Relaxed structures from a DFT study of B on Si's site next to Cl on C's site in SiC (P63mc); 4H polytype

They can include metastable forms, forms that only their symmetry keeps from distorting, and reference structures, such as a clean host or a free molecule. Many lattices were held, and may come from another functional. Learned potentials proposed many of the starting structures, and made any amorphous part.

A supercell with the defect (1 B, 47 C, 1 Cl and 47 Si atoms, charge +2), relaxed in r2SCAN:
96
Lattice="9.2337 5.3311 0 -9.2337 5.3311 0 0 5.3311 10.0772" pbc="T T T"
Si 1.486 2.649 0.007
Si -4.629 2.721 0.004
Si -1.532 2.708 0.004
Si -6.189 5.306 0.006
Si 0.018 5.339 0.012
Si 3.069 5.336 0.016
Si -3.039 5.374 0.019
Si 1.541 7.979 0.013
Si -0.016 10.609 0.022
Si 6.149 5.656 0.11
Si -4.903 7.842 0.113
B -1.136 7.766 0.169
C -1.49 7.97 1.77
C -1.533 2.666 1.891
C 1.54 2.658 1.894
C -6.157 5.327 1.893
C -3.071 5.327 1.893
C 0.017 5.321 1.897
C 3.081 5.327 1.894
C 6.162 5.332 1.904
C -4.619 7.992 1.907
C 1.553 7.989 1.898
C 4.622 7.999 1.891
C 0.008 10.658 1.895
Si 0.005 1.768 2.522
Si -4.615 4.447 2.517
Si -1.524 4.444 2.519
Si 1.542 4.433 2.533
Si 4.607 4.451 2.533
Si -3.033 7.103 2.477
Si 0.022 7.092 2.528
Si 3.081 7.106 2.522
Si 6.164 7.133 2.543
Si -1.506 9.741 2.489
Si 1.544 9.762 2.531
Si -6.177 7.088 2.556
C -1.533 4.441 4.409
C 1.543 4.436 4.424
C -6.153 7.106 4.432
C -3.066 7.127 4.378
C 0.001 7.101 4.42
C 3.072 7.1 4.411
C 6.16 7.107 4.418
C -4.61 9.778 4.417
C -1.535 9.763 4.393
C 1.542 9.77 4.422
C 4.618 9.776 4.408
C 0.012 12.43 4.41
Si 0.005 5.323 5.048
Si 3.078 5.328 5.041
Si -3.073 5.357 4.978
Si -4.609 8.002 5.03
Si -1.533 7.999 5.032
Si 1.536 7.994 5.038
Si 4.6 7.989 4.994
Si 7.718 7.99 4.999
Si -3.064 10.659 5.04
Si 0 10.657 5.037
Si 3.077 10.659 5.042
Si -7.696 7.996 5.052
C -4.614 8.004 6.923
C -1.542 8 6.923
C 1.533 7.992 6.929
C 4.598 7.991 6.904
C -6.157 10.664 6.929
C -3.064 10.675 6.945
C -0.005 10.67 6.932
C 3.079 10.661 6.935
C 6.154 10.689 6.894
C -1.532 13.326 6.899
C 1.529 13.326 6.94
C -0.005 5.315 6.951
Si 6.151 8.894 7.197
Si -1.53 6.232 7.543
Si -6.164 8.887 7.549
Si -0.006 8.893 7.549
Si 3.058 8.888 7.543
Si -4.619 11.54 7.544
Si 4.606 11.568 7.539
Si 1.532 6.215 7.56
Si -3.075 8.896 7.557
Si -1.525 11.573 7.592
Si 1.537 11.551 7.561
Si -0.011 14.197 7.596
C -1.532 6.239 9.45
C -6.176 8.887 9.447
C -0.011 8.904 9.446
C 3.043 8.884 9.448
Cl 6.175 8.876 9.449
C 4.602 11.583 9.446
C 1.511 6.199 9.456
C -3.072 8.922 9.454
C -4.628 11.538 9.451
C 1.553 11.544 9.456
C -1.495 11.67 9.517
C -0.08 14.122 9.519

A supercell with the defect (1 B, 47 C, 1 Cl and 47 Si atoms, charge +2), relaxed in HSE06:
96
Lattice="9.2337 5.3311 0 -9.2337 5.3311 0 0 5.3311 10.0772" pbc="T T T"
Si 1.485 2.65 0.007
Si -4.629 2.722 0.004
Si -1.531 2.708 0.004
Si -6.189 5.306 0.006
Si 0.018 5.34 0.012
Si 3.068 5.336 0.016
Si -3.038 5.374 0.019
Si 1.539 7.979 0.013
Si -0.016 10.608 0.021
Si 6.149 5.657 0.11
Si -4.904 7.842 0.113
B -1.138 7.767 0.169
C -1.49 7.97 1.769
C -1.533 2.665 1.891
C 1.541 2.658 1.893
C -6.156 5.327 1.893
C -3.071 5.326 1.893
C 0.017 5.32 1.897
C 3.081 5.326 1.894
C 6.162 5.332 1.905
C -4.619 7.992 1.908
C 1.552 7.989 1.898
C 4.622 7.998 1.891
C 0.009 10.658 1.895
Si 0.005 1.768 2.521
Si -4.614 4.446 2.518
Si -1.524 4.444 2.519
Si 1.542 4.433 2.533
Si 4.607 4.451 2.533
Si -3.033 7.103 2.477
Si 0.022 7.092 2.527
Si 3.081 7.106 2.522
Si 6.164 7.133 2.544
Si -1.506 9.741 2.489
Si 1.544 9.762 2.53
Si -6.176 7.088 2.556
C -1.533 4.441 4.409
C 1.543 4.436 4.424
C -6.153 7.106 4.433
C -3.065 7.128 4.378
C 0 7.1 4.42
C 3.072 7.099 4.41
C 6.16 7.107 4.42
C -4.609 9.778 4.418
C -1.535 9.763 4.393
C 1.542 9.769 4.422
C 4.619 9.775 4.409
C 0.012 12.43 4.41
Si 0.005 5.323 5.048
Si 3.078 5.328 5.04
Si -3.072 5.357 4.978
Si -4.609 8.002 5.03
Si -1.533 7.999 5.032
Si 1.535 7.994 5.038
Si 4.599 7.989 4.994
Si 7.718 7.989 4.998
Si -3.064 10.658 5.041
Si 0 10.657 5.037
Si 3.077 10.659 5.042
Si -7.696 7.996 5.051
C -4.614 8.005 6.923
C -1.542 8 6.923
C 1.532 7.992 6.929
C 4.597 7.991 6.905
C -6.157 10.664 6.929
C -3.063 10.675 6.946
C -0.006 10.67 6.932
C 3.079 10.661 6.935
C 6.154 10.69 6.894
C -1.532 13.326 6.899
C 1.529 13.326 6.94
C -0.005 5.315 6.952
Si 6.151 8.894 7.195
Si -1.53 6.232 7.543
Si -6.164 8.887 7.549
Si -0.006 8.894 7.549
Si 3.058 8.888 7.543
Si -4.619 11.54 7.544
Si 4.606 11.568 7.539
Si 1.532 6.215 7.56
Si -3.075 8.896 7.557
Si -1.525 11.573 7.593
Si 1.537 11.551 7.561
Si -0.011 14.197 7.597
C -1.531 6.239 9.45
C -6.177 8.887 9.447
C -0.011 8.905 9.446
C 3.042 8.884 9.448
C 4.601 11.583 9.446
C 1.511 6.199 9.456
C -3.072 8.922 9.454
Cl 6.177 8.875 9.45
C -4.628 11.537 9.451
C 1.553 11.544 9.456
C -1.495 11.673 9.518
C -0.082 14.121 9.519

A supercell with the defect (1 B, 47 C, 1 Cl and 47 Si atoms, charge +2), relaxed in PBEsol:
96
Lattice="9.2337 5.3311 0 -9.2337 5.3311 0 0 5.3311 10.0772" pbc="T T T"
Si 1.486 2.65 0.007
Si -4.629 2.72 0.004
Si -1.532 2.707 0.004
Si -6.188 5.307 0.006
Si 0.015 5.343 0.011
Si 3.068 5.336 0.015
Si -3.037 5.374 0.018
Si 1.536 7.98 0.012
Si -0.015 10.607 0.02
Si 6.149 5.656 0.111
Si -4.903 7.842 0.114
B -1.145 7.771 0.166
C -1.492 7.971 1.763
C -1.532 2.664 1.891
C 1.542 2.659 1.893
C -6.156 5.327 1.893
C -3.071 5.325 1.894
C 0.015 5.321 1.896
C 3.081 5.326 1.894
C 6.163 5.329 1.909
C -4.617 7.993 1.912
C 1.551 7.989 1.898
C 4.622 7.997 1.892
C 0.009 10.658 1.895
Si 0.006 1.768 2.521
Si -4.614 4.446 2.518
Si -1.524 4.443 2.519
Si 1.542 4.434 2.533
Si 4.608 4.451 2.535
Si -3.031 7.103 2.478
Si 0.019 7.094 2.526
Si 3.081 7.106 2.522
Si 6.164 7.131 2.544
Si -1.506 9.738 2.489
Si 1.544 9.763 2.53
Si -6.175 7.089 2.556
C -1.533 4.441 4.41
C 1.543 4.436 4.424
C -6.153 7.107 4.433
C -3.065 7.129 4.378
C -0.001 7.101 4.419
C 3.071 7.1 4.411
C 6.16 7.107 4.421
C -4.609 9.779 4.419
C -1.535 9.763 4.393
C 1.542 9.77 4.422
C 4.619 9.776 4.409
C 0.013 12.43 4.409
Si 0.005 5.323 5.048
Si 3.078 5.328 5.041
Si -3.072 5.357 4.979
Si -4.608 8.003 5.031
Si -1.533 7.999 5.033
Si 1.535 7.994 5.037
Si 4.6 7.99 4.995
Si 7.718 7.989 4.999
Si -3.063 10.658 5.042
Si 0 10.657 5.037
Si 3.077 10.659 5.042
Si -7.696 7.997 5.052
C -4.614 8.005 6.923
C -1.542 8 6.923
C 1.531 7.992 6.928
C 4.595 7.989 6.906
C -6.158 10.664 6.929
C -3.062 10.675 6.946
C -0.006 10.67 6.931
C 3.078 10.661 6.935
C 6.154 10.693 6.895
C -1.528 13.324 6.899
C 1.529 13.326 6.94
C -0.004 5.314 6.951
Si 6.152 8.894 7.194
Si -1.53 6.232 7.543
Si -6.164 8.887 7.549
Si -0.006 8.894 7.548
Si 3.057 8.888 7.542
Si -4.619 11.54 7.544
Si 4.605 11.568 7.538
Si 1.532 6.215 7.56
Si -3.075 8.895 7.557
Si -1.525 11.573 7.595
Si 1.536 11.551 7.56
Si -0.011 14.197 7.598
C -1.527 6.238 9.448
C -6.178 8.887 9.446
C -0.011 8.906 9.445
C 3.042 8.887 9.446
C -4.626 11.535 9.449
C 4.598 11.582 9.444
C 1.512 6.199 9.456
C -3.073 8.922 9.454
Cl 6.194 8.864 9.456
C 1.551 11.545 9.454
C -1.498 11.679 9.518
C -0.089 14.121 9.52

A supercell with the defect (1 B, 47 C, 1 Cl and 47 Si atoms, charge +2), relaxed in RPBE:
96
Lattice="9.2337 5.3311 0 -9.2337 5.3311 0 0 5.3311 10.0772" pbc="T T T"
Si 1.486 2.65 0.007
Si -4.629 2.72 0.004
Si -1.532 2.707 0.003
Si -6.188 5.307 0.006
Si 0.015 5.342 0.011
Si 3.068 5.336 0.015
Si -3.037 5.373 0.018
Si 1.537 7.98 0.012
Si -0.014 10.607 0.02
Si 6.149 5.659 0.112
Si -4.905 7.84 0.115
B -1.141 7.769 0.167
C -1.492 7.971 1.765
C -1.532 2.664 1.891
C 1.542 2.659 1.893
C -6.156 5.327 1.893
C -3.071 5.325 1.893
C 0.016 5.321 1.897
C 3.081 5.326 1.894
C 6.163 5.329 1.909
C -4.616 7.993 1.912
C 1.552 7.989 1.898
C 4.622 7.997 1.892
C 0.009 10.658 1.895
Si 0.006 1.768 2.521
Si -4.614 4.446 2.518
Si -1.524 4.444 2.519
Si 1.542 4.434 2.533
Si 4.607 4.451 2.535
Si -3.031 7.103 2.478
Si 0.02 7.094 2.527
Si 3.081 7.106 2.522
Si 6.164 7.131 2.544
Si -1.505 9.739 2.49
Si 1.544 9.763 2.531
Si -6.175 7.089 2.556
C -1.532 4.441 4.409
C 1.543 4.436 4.424
C -6.153 7.107 4.433
C -3.065 7.129 4.378
C 0 7.101 4.419
C 3.071 7.099 4.41
C 6.16 7.107 4.421
C -4.609 9.779 4.419
C -1.535 9.763 4.393
C 1.542 9.77 4.422
C 4.618 9.776 4.409
C 0.013 12.43 4.409
Si 0.005 5.323 5.048
Si 3.078 5.328 5.041
Si -3.072 5.357 4.979
Si -4.608 8.002 5.031
Si -1.533 7.999 5.033
Si 1.535 7.994 5.037
Si 4.6 7.99 4.995
Si 7.718 7.989 4.999
Si -3.063 10.658 5.042
Si 0 10.657 5.037
Si 3.077 10.659 5.042
Si -7.696 7.997 5.052
C -4.614 8.005 6.923
C -1.542 8 6.923
C 1.531 7.992 6.928
C 4.595 7.989 6.906
C -6.158 10.664 6.929
C -3.062 10.675 6.946
C -0.006 10.67 6.931
C 3.078 10.661 6.935
C 6.154 10.693 6.895
C -1.528 13.324 6.899
C 1.529 13.326 6.94
C -0.004 5.314 6.951
Si 6.151 8.894 7.191
Si -1.53 6.232 7.543
Si -6.164 8.887 7.549
Si -0.006 8.894 7.548
Si 3.057 8.888 7.542
Si -4.619 11.539 7.544
Si 4.605 11.568 7.538
Si 1.533 6.215 7.56
Si -3.075 8.895 7.557
Si -1.525 11.572 7.595
Si 1.536 11.551 7.56
Si -0.011 14.197 7.598
C -1.527 6.238 9.447
C -6.178 8.887 9.446
C -0.011 8.906 9.445
C 3.041 8.887 9.446
C -4.625 11.534 9.449
C 4.598 11.582 9.444
C 1.512 6.199 9.455
C -3.072 8.922 9.454
Cl 6.187 8.869 9.453
C 1.552 11.545 9.454
C -1.498 11.677 9.517
C -0.087 14.122 9.519
